Relaxed surfaces of MgTaN2 (R-3m)

Miller indices refer to the conventional cell with roughly a = 3.0 Å, c = 15.1 Å. A slab's termination, or an adsorbate's site, needn't be the most stable one. Unless it was free, the lattice is the bulk crystal's, which may come from another functional.

A (10-14) slab (7 Mg, 14 N and 7 Ta atoms), relaxed in r2SCAN:
28
Lattice="3.0443 0 0 0 6.2493 0 0 0 28.0167" pbc="T T F"
N 0 0.161 7.401
Mg 1.522 1.851 7.415
N 0 3.52 7.351
Ta 1.522 4.941 7.605
N 1.522 1.789 9.543
N 1.522 4.907 9.566
Ta 0 0.283 9.718
Mg 0 3.289 9.659
Ta 1.522 1.577 11.712
Mg 1.522 4.762 11.849
N 0 0.055 11.877
N 0 3.166 11.882
Mg 0 0 14.008
N 1.522 1.641 13.96
Ta 0 3.125 14.008
N 1.522 4.609 14.057
N 0 3.083 16.135
N 0 6.195 16.14
Mg 1.522 1.488 16.168
Ta 1.522 4.672 16.305
Ta 0 5.966 18.299
Mg 0 2.961 18.357
N 1.522 1.342 18.451
N 1.522 4.461 18.474
Ta 1.522 1.308 20.411
Mg 1.522 4.399 20.602
N 0 6.089 20.616
N 0 2.73 20.665

A (10-17) slab (14 Mg, 28 N and 14 Ta atoms), relaxed in r2SCAN:
56
Lattice="3.0443 0 0 0 16.0675 0 0 0 26.7695" pbc="T T F"
Mg 0 15.78 7.36
N 1.522 14.37 7.876
N 0 6.253 8.073
Ta 1.522 4.981 8.498
Ta 0 13.037 8.504
N 0 3.561 8.714
N 1.522 11.615 8.65
Mg 1.522 2.06 9.075
Mg 0 10.113 9.114
N 0 0.519 9.373
N 1.522 8.587 9.573
Ta 0 7.201 9.868
Ta 1.522 15.217 10.029
N 1.522 5.597 10.371
N 0 13.594 10.365
Mg 0 4.003 10.903
Mg 1.522 12.06 10.905
N 0 10.573 11.225
N 1.522 2.511 11.338
Ta 0 0.938 11.577
Ta 1.522 9.183 11.77
N 0 7.617 11.963
N 1.522 15.591 12.173
Mg 1.522 6.077 12.52
Mg 0 14.116 12.558
N 0 4.517 13.01
N 1.522 12.606 12.954
Ta 1.522 3.049 13.385
Ta 0 11.083 13.385
N 0 1.581 13.76
N 1.522 9.56 13.816
Mg 1.522 0.021 14.249
Mg 0 8.05 14.212
N 1.522 6.574 14.597
N 0 14.549 14.806
Ta 1.522 12.983 15
Ta 0 5.16 15.193
N 1.522 3.588 15.431
N 0 11.592 15.544
Mg 0 2.096 15.867
Mg 1.522 10.106 15.865
N 1.522 0.502 16.398
N 0 8.571 16.405
Ta 1.522 6.949 16.741
Ta 0 14.965 16.901
N 1.522 13.579 17.196
N 0 5.58 17.396
Mg 1.522 4.038 17.694
Mg 0 12.052 17.656
N 0 2.538 18.055
N 1.522 10.55 18.119
Ta 1.522 1.117 18.271
Ta 0 9.129 18.266
N 0 15.913 18.696
N 1.522 7.796 18.893
Mg 0 6.385 19.409
